Relaxed point defects in K4SnSe4 (P-43n)

Each is one defect in a periodic cell, named by the atoms that it adds and removes. Nearby atoms may have rearranged, and its site needn't be the most stable one. Unless it was free, the lattice is the bulk crystal's, which may come from another functional.

One Se vacancy (K32Se31Sn8, charge +2), relaxed in r2SCAN+rVV10:
71
Lattice="13.4444 0 0 0 13.4444 0 0 0 13.4444" pbc="T T T"
Sn 10.127 6.724 0.006
K 8.734 11.662 1.199
K 4.734 1.845 1.256
Se 1.495 1.43 1.4
Se 8.738 8.311 1.386
Se 11.986 12.041 1.51
Se 11.545 5.392 1.599
Se 4.519 5.361 1.655
K 1.17 4.554 1.814
K 12.087 8.845 1.848
Se 8.079 1.617 1.991
K 11.394 2.025 2.018
K 7.945 4.916 2.04
Se 5.334 11.833 1.985
K 5.657 8.59 2.059
K 2.061 11.665 2.118
Sn 6.721 13.435 3.364
K 1.774 1.185 4.717
Se 5.086 1.36 4.706
K 8.788 8.758 4.738
Se 8.321 12.049 4.725
K 11.623 12.275 4.755
K 4.693 4.599 4.887
K 11.418 5.511 4.913
Se 1.4 4.715 5.077
K 2.043 7.876 5.131
Se 12.108 8.685 5.103
Se 5.271 8.19 5.243
Se 11.825 2.021 5.312
Se 8.151 5.259 5.281
Se 1.63 11.425 5.332
K 8.508 1.991 5.54
K 4.942 11.444 5.55
Sn 13.44 3.363 6.696
Sn 6.713 6.743 6.71
Sn 0.002 10.091 6.713
K 4.892 1.965 7.892
K 8.52 11.451 7.928
Se 1.598 2 8.084
Se 5.19 5.317 8.13
Se 11.847 11.431 8.116
Se 8.139 8.179 8.2
Se 12.1 4.77 8.306
Se 1.418 8.704 8.288
K 1.975 5.503 8.467
K 11.421 7.953 8.512
K 11.613 1.191 8.681
K 8.848 4.749 8.653
K 4.711 8.81 8.703
Se 5.103 12.074 8.732
Se 8.269 1.484 8.779
K 1.786 12.247 8.75
Sn 6.713 0.003 10.092
K 5.857 4.577 11.092
K 1.991 1.913 11.358
K 7.933 8.542 11.446
K 11.394 11.423 11.411
Se 5.267 1.526 11.515
K 1.15 8.718 11.458
Se 8.091 11.835 11.452
K 12.116 4.625 11.588
Se 12.02 1.406 11.943
Se 1.888 5.321 11.85
Se 11.483 8.113 11.853
Se 8.76 5.102 12.09
Se 1.436 11.873 12.065
Se 4.548 8.501 12.244
K 8.771 1.728 12.266
K 4.686 11.802 12.278
Sn 3.654 6.414 13.092
Sn 13.435 13.417 13.438

One Sn vacancy (K32Se32Sn7, charge -4), relaxed in r2SCAN+rVV10:
71
Lattice="13.4444 0 0 0 13.4444 0 0 0 13.4444" pbc="T T T"
K 4.738 1.785 1.215
K 8.697 11.551 1.162
K 1.689 5.166 1.321
Se 1.421 1.511 1.409
Se 8.669 8.277 1.387
Se 11.932 12.051 1.473
Se 4.837 4.816 1.635
Se 11.507 5.326 1.551
K 5.032 8.046 1.551
K 12.286 8.743 1.847
Se 1.884 8.342 1.906
Se 8.229 1.491 2.046
K 11.526 2.099 1.983
K 7.88 4.871 2.029
Se 5.387 11.779 2.025
K 2.012 11.398 2.072
Sn 6.755 13.383 3.383
K 1.846 1.258 4.618
K 8.641 8.704 4.616
K 4.71 4.642 4.688
K 11.636 12.21 4.712
Se 5.18 1.273 4.836
K 11.47 5.549 4.825
Se 8.353 11.996 4.774
K 1.98 7.927 4.933
Se 1.335 4.685 5.054
Se 5.297 8.13 5.205
Se 11.939 8.758 5.23
Se 11.813 1.938 5.273
Se 8.236 5.251 5.336
Se 1.549 11.542 5.446
K 8.533 2.01 5.496
K 4.88 11.34 5.456
Sn 13.409 3.331 6.659
Sn 6.716 6.725 6.723
Sn 13.411 10.097 6.782
K 8.531 11.441 7.947
Se 1.541 1.878 7.994
K 4.874 2.107 7.995
Se 8.229 8.205 8.109
Se 11.933 4.669 8.209
Se 5.297 5.32 8.242
Se 11.812 11.495 8.161
Se 1.327 8.744 8.394
K 1.98 5.506 8.494
K 11.462 7.88 8.61
Se 5.175 12.175 8.613
K 11.63 1.22 8.73
Se 8.352 1.45 8.666
K 8.635 4.741 8.83
K 4.705 8.803 8.763
K 1.842 12.167 8.825
Sn 6.756 0.066 10.062
Se 5.391 1.675 11.417
K 2.016 2.028 11.362
K 7.881 8.575 11.419
Se 8.234 11.956 11.395
Se 1.884 5.086 11.53
K 11.533 11.327 11.455
K 12.289 4.69 11.585
Se 4.843 8.634 11.82
K 5.03 5.404 11.904
Se 11.512 8.097 11.882
Se 11.932 1.385 11.968
Se 1.423 11.922 12.037
Se 8.652 5.167 12.059
K 1.696 8.257 12.121
K 4.74 11.67 12.231
K 8.7 1.895 12.28
Sn 10.085 6.717 13.441
Sn 0.003 13.44 13.443

One interstitial Se atom (K32Se33Sn8, charge -2), loosely relaxed in r2SCAN+rVV10:
73
Lattice="13.4444 0 0 0 13.4444 0 0 0 13.4444" pbc="T T T"
Sn 3.499 6.486 0.012
Sn 10.111 6.701 0.069
Se 2.02 8.407 1.247
K 8.814 11.578 1.179
K 4.639 1.527 1.308
Se 8.651 8.26 1.406
Se 12.053 12.001 1.414
Se 1.383 1.519 1.537
K 7.296 4.931 1.734
Se 11.474 5.352 1.683
K 1.18 4.801 1.771
K 12.36 8.722 1.756
K 11.422 2.058 2.039
K 5.455 8.686 1.992
K 2.04 11.471 1.988
Se 5.394 11.845 1.952
Se 8.132 1.591 2.088
Se 4.192 5.881 2.469
Sn 6.807 13.345 3.396
K 2.248 7.811 4.53
K 1.806 1.158 4.749
K 8.81 8.645 4.655
Se 8.41 11.938 4.726
K 11.7 12.165 4.693
Se 5.157 1.153 4.844
K 4.713 4.276 4.915
K 11.43 5.458 4.94
Se 1.401 4.646 5.124
Se 8.156 5.206 5.141
Se 12.115 8.625 5.076
Se 1.627 11.41 5.289
Se 11.878 1.899 5.363
Se 5.463 8.369 5.359
K 8.584 1.948 5.5
K 4.907 11.442 5.615
Sn 6.744 6.654 6.639
Sn 0.022 3.311 6.737
Sn 0.079 9.973 6.666
Se 5.143 5.18 7.911
K 4.95 1.898 8.047
K 8.48 11.307 7.99
Se 11.892 11.334 8.066
Se 1.604 1.963 8.178
Se 12.035 4.693 8.292
Se 8.206 7.88 8.308
Se 1.457 8.654 8.289
Se 8.421 1.237 8.607
K 8.796 4.503 8.645
K 1.964 5.479 8.603
K 11.499 7.891 8.605
K 11.683 1.099 8.739
K 4.732 8.678 8.731
K 1.855 12.202 8.717
Se 5.165 11.917 8.779
Sn 6.743 0.028 10.172
K 6.036 5.435 10.84
K 11.515 11.433 11.416
Se 5.513 1.991 11.463
K 8.045 8.601 11.507
Se 8.269 11.809 11.45
K 2.26 2.398 11.639
K 12.173 4.69 11.611
K 1.282 8.832 11.627
Se 1.655 5.639 11.853
Se 11.435 8.168 11.918
Se 11.973 1.468 11.998
Se 1.588 12.175 11.969
Se 8.9 5.049 12.059
Se 4.877 8.186 12.055
K 4.815 11.46 12.18
K 8.724 1.774 12.303
Se 4.749 4.082 13.168
Sn 0.045 0.072 13.425

One interstitial Se atom (K32Se33Sn8, charge -1, atomic moments summing to 0.6 μB), loosely relaxed in r2SCAN+rVV10:
73
Lattice="13.4444 0 0 0 13.4444 0 0 0 13.4444" pbc="T T T"
Sn 10.124 6.72 0.038
K 8.817 11.597 1.218
K 4.65 1.479 1.3
Se 2.024 8.339 1.315
Se 8.67 8.274 1.389
Se 12.056 12.001 1.427
Se 1.397 1.523 1.535
Se 11.442 5.337 1.663
K 1.16 4.803 1.758
K 7.492 4.912 1.778
K 12.331 8.732 1.78
K 5.483 8.657 1.976
K 2.038 11.459 2.009
Se 5.392 11.81 1.993
Se 8.141 1.561 2.09
K 11.429 2.04 2.056
Se 4.284 5.743 2.304
Sn 6.8 13.339 3.413
K 2.165 7.824 4.634
K 8.808 8.644 4.661
K 11.696 12.18 4.704
K 1.807 1.162 4.753
Se 5.154 1.173 4.837
Se 8.397 11.935 4.753
K 4.696 4.309 4.918
K 11.428 5.466 4.934
Se 1.389 4.655 5.113
Se 12.103 8.639 5.111
Se 8.157 5.202 5.157
Se 5.397 8.297 5.293
Se 1.63 11.419 5.308
Se 11.862 1.91 5.375
K 8.567 1.952 5.493
K 4.914 11.416 5.593
Sn 6.722 6.655 6.624
Sn 0.013 3.322 6.735
Sn 0.071 9.999 6.689
Se 5.146 5.185 7.934
K 4.915 1.909 8.019
K 8.552 11.287 7.957
Se 11.898 11.365 8.092
Se 1.602 1.991 8.185
Se 12.038 4.702 8.296
Se 8.172 7.937 8.262
Se 1.462 8.684 8.303
Se 8.4 1.275 8.64
K 8.809 4.562 8.621
K 1.956 5.503 8.554
K 11.485 7.892 8.585
K 4.725 8.687 8.711
K 1.835 12.23 8.729
K 11.702 1.129 8.753
Se 5.181 11.954 8.776
Sn 6.802 13.403 10.096
K 6.002 5.415 10.878
Se 5.507 1.639 11.427
K 11.517 11.454 11.424
K 8.05 8.596 11.479
Se 8.229 11.837 11.473
K 2.263 2.343 11.626
K 12.184 4.692 11.607
K 1.255 8.841 11.631
Se 1.688 5.613 11.81
Se 11.453 8.19 11.902
Se 11.972 1.47 12.01
Se 8.9 5.089 12.004
Se 4.868 8.233 12.033
Se 1.574 12.157 11.981
K 4.794 11.536 12.221
K 8.722 1.817 12.323
Se 4.789 4.163 13.315
Sn 0.043 0.071 13.438
Sn 3.458 6.563 13.383

One interstitial K atom (K33Se32Sn8, charge +1), relaxed in r2SCAN+rVV10:
73
Lattice="13.4444 0 0 0 13.4444 0 0 0 13.4444" pbc="T T T"
K 6.725 3.359 0.003
Sn 3.372 6.709 0.024
K 8.705 11.583 1.212
K 4.34 1.53 1.331
Se 8.708 8.295 1.391
Se 11.906 11.964 1.355
Se 4.704 5.144 1.505
Se 1.253 1.448 1.593
Se 11.399 5.291 1.581
Se 1.985 8.09 1.602
K 1.159 4.722 1.819
K 12.233 8.716 1.791
Se 8.229 1.573 2.019
K 5.51 8.577 1.978
Se 5.333 11.867 1.981
K 11.449 2.018 2.072
K 1.973 11.364 2.059
K 8.054 5.19 2.384
Sn 6.75 0.007 3.351
Se 5.145 1.426 4.672
K 4.65 4.701 4.725
Se 8.33 12.073 4.738
K 11.669 12.24 4.652
K 1.802 1.169 4.797
K 8.786 8.799 4.751
K 11.521 5.55 4.922
K 2.071 7.924 4.941
Se 1.377 4.731 5.111
Se 12.075 8.727 5.098
Se 5.369 8.198 5.18
Se 11.837 1.989 5.346
Se 1.625 11.437 5.349
Se 8.318 5.27 5.47
K 4.933 11.446 5.508
K 8.546 1.996 5.561
Sn 0.002 3.36 6.721
Sn 6.724 6.752 6.722
Sn 0.002 10.082 6.721
K 4.904 1.997 7.876
K 8.515 11.446 7.935
Se 5.131 5.27 7.974
Se 1.611 1.99 8.096
Se 11.823 11.436 8.093
Se 12.071 4.73 8.332
Se 8.081 8.198 8.263
Se 1.374 8.727 8.343
K 1.926 5.55 8.522
K 11.379 7.923 8.499
K 11.648 1.169 8.645
K 8.798 4.7 8.719
K 4.664 8.801 8.694
Se 5.115 12.076 8.706
Se 8.303 1.426 8.766
K 1.777 12.241 8.789
Sn 6.698 0.009 10.09
K 5.396 5.184 11.059
Se 5.223 1.576 11.425
K 2 2.015 11.37
K 11.474 11.363 11.381
K 7.94 8.576 11.465
Se 8.116 11.866 11.458
K 12.291 4.72 11.624
K 1.217 8.717 11.652
Se 12.194 1.447 11.849
Se 11.464 8.087 11.838
Se 8.745 5.142 11.941
Se 2.051 5.288 11.864
Se 4.744 8.293 12.05
K 9.106 1.53 12.109
Se 1.545 11.966 12.086
K 4.747 11.583 12.228
Sn 10.078 6.709 13.419
Sn 0.002 13.41 13.443

One interstitial Sn atom (K32Se32Sn9, charge +4), relaxed in r2SCAN+rVV10:
73
Lattice="13.4444 0 0 0 13.4444 0 0 0 13.4444" pbc="T T T"
Sn 9.97 6.781 0.049
Sn 3.21 6.597 0.133
K 4.882 1.452 0.577
K 8.734 11.718 1.209
K 0.581 4.849 1.433
Se 8.61 8.45 1.368
Se 1.641 1.563 1.609
Se 12.093 12.122 1.617
Se 4.488 4.71 1.654
Se 11.059 5.326 1.781
Se 1.916 7.94 1.769
Se 7.948 1.771 1.921
K 12.145 8.728 1.916
Se 5.232 11.932 1.939
K 11.26 2.048 2.005
K 2.008 11.267 2.039
K 7.79 5.066 2.106
K 5.459 8.67 2.127
Sn 3.05 3.053 3.047
Sn 6.596 0.138 3.214
Se 4.71 1.663 4.485
Se 1.651 4.492 4.7
K 8.739 8.788 4.682
Se 8.061 12.361 4.813
K 1.45 0.578 4.866
K 11.441 12.118 4.873
K 4.993 4.999 4.995
K 11.399 5.542 4.974
K 2.109 7.789 5.062
Se 11.934 1.939 5.221
Se 12.016 8.682 5.201
Se 5.372 8.241 5.349
Se 1.779 11.054 5.316
Se 8.237 5.35 5.369
K 8.671 2.13 5.459
K 4.973 11.402 5.54
Sn 0.136 3.213 6.59
Sn 0.051 9.968 6.777
Sn 6.858 6.859 6.857
K 5.068 2.108 7.784
Se 1.774 1.922 7.938
K 8.611 11.456 7.928
Se 12.354 4.803 8.061
Se 11.997 11.512 8.105
Se 5.348 5.372 8.237
Se 8.288 8.285 8.287
Se 1.372 8.607 8.443
Se 8.45 1.369 8.606
K 11.459 7.927 8.607
K 11.718 1.211 8.733
K 8.786 4.683 8.74
K 2.126 5.457 8.662
Se 5.203 12.017 8.68
K 1.917 12.146 8.721
K 4.686 8.741 8.788
Sn 6.781 0.049 9.965
Se 5.322 1.781 11.05
K 2.048 2.006 11.26
K 11.295 11.295 11.294
K 12.117 4.88 11.434
K 5.541 4.975 11.397
K 7.928 8.61 11.458
Se 8.105 11.995 11.513
K 1.21 8.738 11.713
Se 1.943 5.227 11.925
Se 8.681 5.202 12.02
Se 11.514 8.108 11.992
Se 12.112 1.634 12.094
K 8.725 1.916 12.143
K 4.871 11.447 12.115
Se 1.615 12.104 12.113
Se 4.808 8.064 12.358
Sn 13.35 13.366 13.353

One interstitial Sn atom (K32Se32Sn9, charge +2), relaxed in r2SCAN+rVV10:
73
Lattice="13.4444 0 0 0 13.4444 0 0 0 13.4444" pbc="T T T"
Sn 10.071 6.695 0.015
Sn 0.001 13.382 0.001
K 8.667 11.575 1.204
Se 11.852 11.938 1.304
K 4.246 1.479 1.372
Se 4.832 5.029 1.36
Se 8.722 8.304 1.402
Se 1.18 1.416 1.647
Se 11.402 5.267 1.582
Se 2.066 7.974 1.682
K 1.145 4.68 1.818
K 12.275 8.693 1.799
Se 8.088 1.676 1.904
K 5.524 8.588 1.944
Se 5.323 11.859 1.995
K 11.401 1.988 2.082
K 1.961 11.314 2.084
K 8.092 5.239 2.476
Sn 6.708 0.023 3.348
K 11.747 12.252 4.619
Se 5.141 1.451 4.679
K 4.643 4.732 4.677
Se 8.402 12.178 4.668
K 1.797 1.16 4.826
K 8.809 8.844 4.764
K 11.546 5.557 4.928
K 2.104 7.91 5.027
Se 1.377 4.725 5.106
Se 5.419 8.225 5.13
Se 12.09 8.732 5.082
Se 11.829 1.994 5.346
Se 1.642 11.429 5.366
Se 8.366 5.299 5.542
K 8.542 2.035 5.579
K 4.926 11.469 5.551
Sn 0.001 3.36 6.722
Sn 6.722 6.78 6.722
Sn 0.001 10.082 6.723
K 4.903 2.037 7.867
Se 5.076 5.301 7.902
K 8.519 11.47 7.899
Se 1.617 1.994 8.098
Se 11.803 11.429 8.078
Se 12.07 4.725 8.338
Se 8.029 8.225 8.312
K 11.344 7.911 8.422
Se 1.357 8.735 8.365
K 1.897 5.558 8.518
K 11.649 1.162 8.618
K 4.639 8.846 8.683
Se 8.302 1.456 8.771
K 8.805 4.734 8.766
Se 5.042 12.183 8.782
K 1.698 12.253 8.825
Sn 6.735 0.028 10.102
K 5.357 5.234 10.966
K 2.043 1.985 11.361
K 11.487 11.316 11.36
Se 5.347 1.675 11.548
K 7.929 8.587 11.5
Se 8.121 11.861 11.451
K 12.3 4.682 11.625
K 1.178 8.692 11.649
Se 12.268 1.418 11.798
Se 11.392 7.984 11.766
Se 2.047 5.263 11.863
Se 4.731 8.299 12.045
K 9.205 1.476 12.076
Se 8.621 5.049 12.079
Se 1.592 11.936 12.14
K 4.779 11.573 12.243
Sn 6.729 3.354 13.441
Sn 3.382 6.687 13.429

One interstitial Sn atom (K32Se32Sn9, charge +3, atomic moments summing to 0.7 μB), relaxed in r2SCAN+rVV10:
73
Lattice="13.4444 0 0 0 13.4444 0 0 0 13.4444" pbc="T T T"
Sn 0.001 13.323 0.001
Sn 10.035 6.634 0.058
K 8.656 11.542 1.216
Se 4.926 4.925 1.309
Se 11.83 11.87 1.269
K 4.151 1.472 1.36
Se 8.7 8.267 1.408
Se 11.37 5.195 1.588
Se 1.114 1.349 1.697
Se 2.158 7.821 1.737
Se 8.03 1.787 1.8
K 1.109 4.608 1.811
K 12.316 8.636 1.797
K 5.509 8.62 1.934
Se 5.314 11.895 1.977
K 11.372 1.917 2.122
K 1.957 11.264 2.108
K 8.085 5.246 2.569
Sn 6.664 0.086 3.309
Se 5.135 1.525 4.646
K 4.605 4.802 4.65
Se 8.46 12.339 4.569
K 11.816 12.26 4.59
K 1.795 1.16 4.848
K 8.831 8.898 4.766
K 11.568 5.556 4.93
Se 1.362 4.72 5.09
K 2.134 7.899 5.093
Se 5.454 8.295 5.109
Se 12.113 8.734 5.059
Se 11.812 1.995 5.362
Se 1.665 11.424 5.39
K 8.533 2.108 5.616
Se 8.413 5.365 5.606
K 4.926 11.528 5.593
Sn 0.001 3.358 6.722
Sn 6.722 6.84 6.722
Sn 0.001 10.08 6.723
K 4.911 2.111 7.831
Se 5.026 5.371 7.837
K 8.518 11.527 7.854
Se 1.632 1.993 8.084
Se 11.78 11.425 8.055
Se 7.994 8.292 8.335
Se 12.084 4.721 8.354
K 11.315 7.9 8.355
Se 1.333 8.737 8.388
K 1.875 5.557 8.518
K 11.65 1.161 8.598
K 4.616 8.898 8.68
Se 8.309 1.528 8.803
K 8.845 4.804 8.793
K 1.63 12.26 8.856
Se 4.985 12.341 8.877
Sn 6.781 0.088 10.139
K 5.368 5.245 10.872
K 2.075 1.912 11.322
K 11.49 11.264 11.337
K 7.943 8.62 11.51
Se 8.13 11.895 11.469
Se 5.41 1.786 11.645
K 12.339 4.609 11.634
Se 11.298 7.827 11.709
K 1.136 8.635 11.651
Se 12.333 1.35 11.75
Se 2.082 5.188 11.858
Se 4.751 8.265 12.037
K 9.298 1.469 12.088
Se 8.529 4.932 12.134
K 4.789 11.542 12.229
Se 1.614 11.87 12.176
Sn 6.726 3.358 13.442
Sn 3.418 6.629 13.386

One interstitial Sn atom (K32Se32Sn9, charge +1, atomic moments summing to 0.6 μB), loosely relaxed in r2SCAN+rVV10:
73
Lattice="13.4444 0 0 0 13.4444 0 0 0 13.4444" pbc="T T T"
Sn 3.409 6.709 0.01
Sn 10.078 6.756 0.025
Sn 0.004 13.409 0.003
Se 4.986 4.765 1.124
K 8.698 11.588 1.221
Se 11.875 11.971 1.326
K 4.245 1.437 1.361
Se 8.736 8.349 1.462
Se 1.193 1.454 1.634
Se 11.473 5.369 1.611
Se 2.048 8.078 1.715
K 1.191 4.742 1.766
K 12.296 8.726 1.809
K 5.516 8.602 1.9
Se 8.265 1.562 1.987
Se 5.352 11.864 1.993
K 11.466 2.086 2.075
K 1.966 11.342 2.08
K 8.119 5.174 2.397
Sn 6.744 0.023 3.361
K 4.686 4.73 4.569
K 11.694 12.255 4.629
Se 5.149 1.451 4.671
Se 8.353 12.126 4.748
K 1.801 1.177 4.811
K 8.794 8.814 4.768
K 11.542 5.57 4.923
K 2.082 7.929 5.005
Se 1.384 4.725 5.096
Se 5.408 8.172 5.113
Se 12.074 8.748 5.105
Se 11.83 1.996 5.344
Se 1.632 11.457 5.369
Se 8.36 5.271 5.519
K 4.936 11.431 5.503
K 8.543 2.017 5.609
Sn 0.001 3.366 6.716
Sn 6.72 6.741 6.717
Sn 13.443 10.103 6.728
K 4.89 2.019 7.862
Se 5.086 5.273 7.922
K 8.498 11.45 7.957
Se 1.603 1.99 8.093
Se 11.806 11.457 8.086
Se 12.058 4.728 8.33
Se 8.038 8.189 8.302
K 11.359 7.931 8.445
Se 1.359 8.749 8.357
K 1.9 5.567 8.528
K 11.64 1.184 8.631
K 4.65 8.816 8.682
Se 5.099 12.134 8.704
Se 8.278 1.477 8.818
K 8.771 4.754 8.847
K 1.756 12.255 8.826
Sn 6.681 0.035 10.118
K 5.324 5.19 11.048
K 1.958 2.11 11.365
K 11.49 11.344 11.373
Se 5.115 1.543 11.477
K 7.895 8.587 11.519
Se 8.09 11.866 11.462
K 12.251 4.734 11.651
K 1.185 8.693 11.669
Se 12.265 1.453 11.811
Se 1.963 5.363 11.826
Se 11.392 8.072 11.759
Se 4.697 8.357 11.962
K 9.236 1.416 12.085
Se 1.549 11.946 12.122
K 4.73 11.576 12.229
Se 8.608 4.985 12.26
Sn 6.787 3.118 13.39

Se in place of one K atom (K31Se33Sn8, charge +1), loosely relaxed in r2SCAN+rVV10:
72
Lattice="13.4444 0 0 0 13.4444 0 0 0 13.4444" pbc="T T T"
Sn 10.056 6.82 0.113
Se 11.933 11.704 0.986
K 4.566 1.72 1.212
Se 4.692 5.061 1.302
K 8.574 11.623 1.282
Se 11.535 5.411 1.545
Se 8.657 8.339 1.477
Se 1.183 1.227 1.622
Se 2.045 8.125 1.591
K 1.264 4.612 1.783
K 2.117 11.414 1.919
Se 8.128 1.597 1.991
K 11.411 2.109 2.009
K 7.859 4.893 2.01
K 5.454 8.526 2.037
K 12.375 8.603 2.025
Se 5.328 11.87 2.039
Sn 6.709 0.052 3.398
Se 5.094 1.448 4.72
K 4.687 4.729 4.675
K 1.797 1.158 4.804
K 8.726 8.796 4.778
Se 8.3 12.098 4.771
K 11.598 12.261 4.776
K 11.431 5.511 4.933
K 2.026 7.889 4.924
Se 1.376 4.696 5.094
Se 8.177 5.3 5.233
Se 11.999 8.679 5.176
Se 1.551 11.391 5.166
Se 11.815 2.005 5.346
Se 5.275 8.191 5.28
K 8.526 2.046 5.534
K 4.891 11.45 5.552
Sn 13.43 3.362 6.731
Sn 6.728 6.727 6.72
Sn 0.017 10.078 6.682
K 4.924 2.015 7.919
K 8.623 11.452 7.993
Se 1.588 1.982 8.109
Se 11.925 11.419 8.125
Se 5.292 5.255 8.165
Se 8.185 8.175 8.188
Se 1.456 8.716 8.248
Se 12.075 4.775 8.323
K 2.033 5.538 8.473
K 11.453 8.009 8.541
K 8.795 4.696 8.634
Se 8.359 1.427 8.709
K 4.725 8.749 8.726
K 1.814 12.224 8.671
K 11.668 1.095 8.796
Se 5.172 12.053 8.773
Sn 6.761 0.061 10.083
K 2.132 2.133 11.333
K 5.62 4.978 11.409
K 7.89 8.619 11.423
Se 5.415 1.666 11.49
K 1.335 8.947 11.545
Se 8.181 11.922 11.501
K 12.244 4.717 11.613
Se 1.911 5.423 11.801
Se 8.899 5.338 11.913
Se 1.741 12.168 11.928
Se 12 1.572 12.002
Se 4.746 8.323 12.037
Se 11.54 8.498 12.059
K 8.748 1.866 12.24
K 4.884 11.633 12.272
Se 10.835 10.762 12.468
Sn 0.042 0 13.188
Sn 3.348 6.725 13.398

Se in place of one K atom (K31Se33Sn8, charge +3), loosely relaxed in r2SCAN+rVV10:
72
Lattice="13.4444 0 0 0 13.4444 0 0 0 13.4444" pbc="T T T"
Sn 0.105 0.055 0.079
Sn 3.388 6.906 0.162
K 8.954 11.585 1.033
K 4.79 1.966 1.177
Se 1.578 1.547 1.47
Se 8.27 8.326 1.469
Se 12.131 12.047 1.568
Se 11.208 5.451 1.668
Se 5.136 5.735 1.66
Se 1.837 8.081 1.683
Se 8.008 1.24 1.782
K 0.974 4.767 1.812
K 8.053 4.478 2.01
Se 5.886 8.33 1.956
K 12.211 8.793 1.956
Se 5.525 11.126 2.014
K 11.378 1.915 2.077
K 2.117 11.384 2.121
Sn 6.756 13.076 3.268
Se 5.006 1.006 4.456
Se 5.563 8.249 4.562
K 1.659 1.127 4.717
K 4.554 4.379 4.698
K 8.956 8.782 4.729
Se 8.434 11.952 4.727
K 11.738 12.227 4.815
K 11.383 5.514 5.009
K 2.13 7.902 4.992
Se 1.307 4.74 5.077
Se 8.119 5.065 5.171
Se 12.176 8.637 5.223
K 8.47 1.798 5.435
Se 11.769 2.01 5.369
Se 1.691 11.395 5.44
K 4.964 11.322 5.655
Sn 6.695 6.689 6.399
Sn 13.402 3.377 6.721
Sn 0.072 10.056 6.823
K 4.879 1.97 7.781
Se 5.008 5.514 7.825
Se 7.994 8.236 7.891
K 8.557 11.518 7.928
Se 1.589 2.057 8.11
Se 11.852 11.421 8.15
Se 12.018 4.77 8.342
K 8.731 4.675 8.54
K 1.854 5.555 8.524
Se 1.418 8.729 8.5
Se 8.249 1.444 8.635
K 11.367 7.985 8.566
K 11.609 1.228 8.749
Se 5.075 12.069 8.775
K 1.782 12.306 8.787
K 4.681 8.782 8.998
Sn 6.696 0.058 10.054
K 5.48 4.978 11.19
K 7.954 8.656 11.151
Se 5.349 1.694 11.436
K 2.052 2.011 11.391
K 11.475 11.674 11.392
Se 8.139 11.904 11.378
K 12.314 4.723 11.628
K 0.953 8.815 11.792
Se 8.631 5.123 11.901
Se 2.255 5.425 11.953
Se 1.497 12.017 12.049
Se 12.062 1.52 12.084
K 8.8 1.781 12.113
Se 11.082 8.449 12.207
K 4.731 11.835 12.314
Se 5.049 8.536 12.607
Sn 9.86 6.64 13.4

Se in place of one K atom (K31Se33Sn8, charge -1), relaxed in r2SCAN+rVV10:
72
Lattice="13.4444 0 0 0 13.4444 0 0 0 13.4444" pbc="T T T"
Sn 10.026 6.604 0.145
K 9.126 11.6 0.836
K 4.699 1.749 1.168
Se 4.644 5.15 1.317
Se 1.442 1.541 1.424
Se 8.701 8.305 1.403
Se 1.981 8.202 1.588
Se 11.371 5.205 1.719
Se 12.235 12.038 1.683
K 1.161 4.759 1.823
K 12.235 8.819 1.814
Se 8.228 1.513 1.932
Se 5.46 11.763 1.926
K 7.819 4.781 2.027
K 5.512 8.488 1.964
K 2.138 11.531 2.012
K 11.508 1.948 2.092
Sn 6.823 13.37 3.283
Se 5.167 1.383 4.577
K 1.758 1.235 4.692
K 4.669 4.704 4.658
K 8.777 8.788 4.712
Se 8.335 12.066 4.815
K 11.615 12.307 4.791
K 2.029 7.919 4.886
K 11.423 5.571 5.006
Se 12.101 8.729 5.067
Se 1.384 4.718 5.163
Se 8.159 5.268 5.24
Se 5.287 8.186 5.219
Se 1.717 11.461 5.283
Se 11.793 2.047 5.418
K 8.491 2.008 5.48
K 4.987 11.46 5.491
Sn 0.065 10.118 6.633
Sn 6.713 6.73 6.694
Sn 13.407 3.395 6.797
K 4.851 2.028 7.811
Se 11.946 11.506 7.991
Se 5.236 5.283 8.128
K 8.665 11.427 8.063
Se 1.551 2.033 8.189
Se 8.169 8.157 8.169
Se 1.429 8.74 8.261
Se 12.056 4.859 8.351
K 1.99 5.582 8.536
Se 8.274 1.473 8.644
Se 5.027 12.152 8.646
K 8.759 4.73 8.711
K 11.464 8.176 8.722
K 4.707 8.832 8.675
K 1.729 12.278 8.757
K 11.606 1.108 8.866
Sn 6.654 0.084 10
Se 8.046 11.907 11.304
Se 5.318 1.705 11.408
K 5.468 4.98 11.395
K 2.022 2.111 11.496
K 7.848 8.536 11.453
Se 10.763 9.883 11.498
K 12.171 4.585 11.638
K 1.193 9.085 11.568
Se 1.848 5.443 11.822
Se 8.684 5.131 12.05
Se 4.661 8.35 11.985
Se 1.69 12.204 12.028
Se 11.941 1.46 12.087
Se 11.782 7.836 12.127
K 8.712 1.769 12.183
K 4.824 11.66 12.21
Sn 3.263 6.791 13.394
Sn 0.003 13.417 13.423
